Relaxed crystal structures

Cs2AgAlBr6 (Fm-3m), relaxed in HSE06:
{"group": "Fm-3m", "cell": {"a": 10.871}, "sites": [["Cs", "8c", 0.25, 0.25, 0.25], ["Al", "4a", 0, 0, 0], ["Ag", "4b", 0.5, 0.5, 0.5], ["Br", "24e", 0.2323, 0, 0]]}

AgAlP2Se6 (P-31c), relaxed in HSE06:
{"group": "P-31c", "cell": {"a": 6.379, "c": 15.02}, "sites": [["Ag", "2d", "2/3", "1/3", 0.25], ["Al", "2a", 0, 0, 0.25], ["P", "4f", "1/3", "2/3", 0.1765], ["Se", "12i", 0.2917, 0.3155, 0.1369]]}

AgAlP2Se3S3 (P-3), relaxed in HSE06:
{"group": "P-3", "cell": {"a": 6.204, "c": 14.898}, "sites": [["Ag", "2d", "2/3", "1/3", 0.2299], ["Al", "2c", 0, 0, 0.2436], ["P", "2d", "1/3", "2/3", 0.1765], ["P", "2d", "1/3", "2/3", 0.3239], ["S", "6g", 0.2824, 0.3277, 0.1381], ["Se", "6g", 0.3, 0.9908, 0.3603]]}

SrAgAlSb2 (P3m1), relaxed in HSE06:
{"group": "P3m1", "cell": {"a": 4.613, "c": 7.783}, "sites": [["Sr", "1a", 0, 0, 0], ["Sb", "1b", "1/3", "2/3", 0.2876], ["Al", "1c", "2/3", "1/3", 0.4205], ["Ag", "1b", "1/3", "2/3", 0.6732], ["Sb", "1c", "2/3", "1/3", 0.7602]]}

AgHg2AlTe4 (I-42m), relaxed in HSE06:
{"group": "I-42m", "cell": {"a": 6.474, "c": 12.6}, "sites": [["Ag", "2a", 0, 0, 0], ["Hg", "4d", 0, 0.5, 0.25], ["Al", "2b", 0, 0, 0.5], ["Te", "8i", 0.2385, 0.2385, 0.3828]]}

Na2AgAlSb2 (P-4m2), relaxed in PBEsol:
{"group": "P-4m2", "cell": {"a": 4.412, "c": 7.547}, "sites": [["Al", "1a", 0, 0, 0], ["Ag", "1b", 0.5, 0.5, 0], ["Sb", "2g", 0, 0.5, 0.231], ["Na", "2g", 0, 0.5, 0.6572]]}

K2AgAlAs2 (Ibam), relaxed in HSE06:
{"group": "Ibam", "cell": {"a": 6.289, "b": 15.541, "c": 6.256}, "sites": [["Al", "4a", 0, 0, 0.25], ["Ag", "4b", 0.5, 0, 0.25], ["As", "8j", 0.2102, 0.0955, 0], ["K", "8j", 0.2203, 0.327, 0]]}

Na2AgAlAs2 (Ibam), relaxed in HSE06:
{"group": "Ibam", "cell": {"a": 5.9, "b": 14.122, "c": 6.134}, "sites": [["Al", "4a", 0, 0, 0.25], ["Ag", "4b", 0.5, 0, 0.25], ["As", "8j", 0.2086, 0.1108, 0], ["Na", "8j", 0.2141, 0.3239, 0]]}

BaAgAlAs2 (Cccm), relaxed in HSE06:
{"group": "Cccm", "cell": {"a": 6.013, "b": 13.565, "c": 5.945}, "sites": [["Al", "4a", 0, 0, 0.25], ["Ag", "4b", 0, 0.5, 0.25], ["As", "8l", 0.2159, 0.1145, 0], ["Ba", "4f", 0.25, 0.75, 0]]}

K2AgAlAs2 (Ibam), relaxed in HSE06:
{"group": "Ibam", "cell": {"a": 6.954, "b": 14.984, "c": 6.412}, "sites": [["Al", "4a", 0, 0, 0.25], ["Ag", "4d", 0.5, 0, 0], ["As", "8j", 0.1952, 0.0933, 0], ["K", "8j", 0.2479, 0.3254, 0]]}

K2AgAlAs2 (Cmce), relaxed in HSE06:
{"group": "Cmce", "cell": {"a": 12.422, "b": 15.732, "c": 6.252}, "sites": [["Al", "8d", 0.131, 0, 0], ["Ag", "8d", 0.386, 0, 0], ["As", "8f", 0, 0.0967, 0.1926], ["As", "8e", 0.25, 0.9069, 0.25], ["K", "8f", 0, 0.3251, 0.2063], ["K", "8e", 0.25, 0.673, 0.25]]}
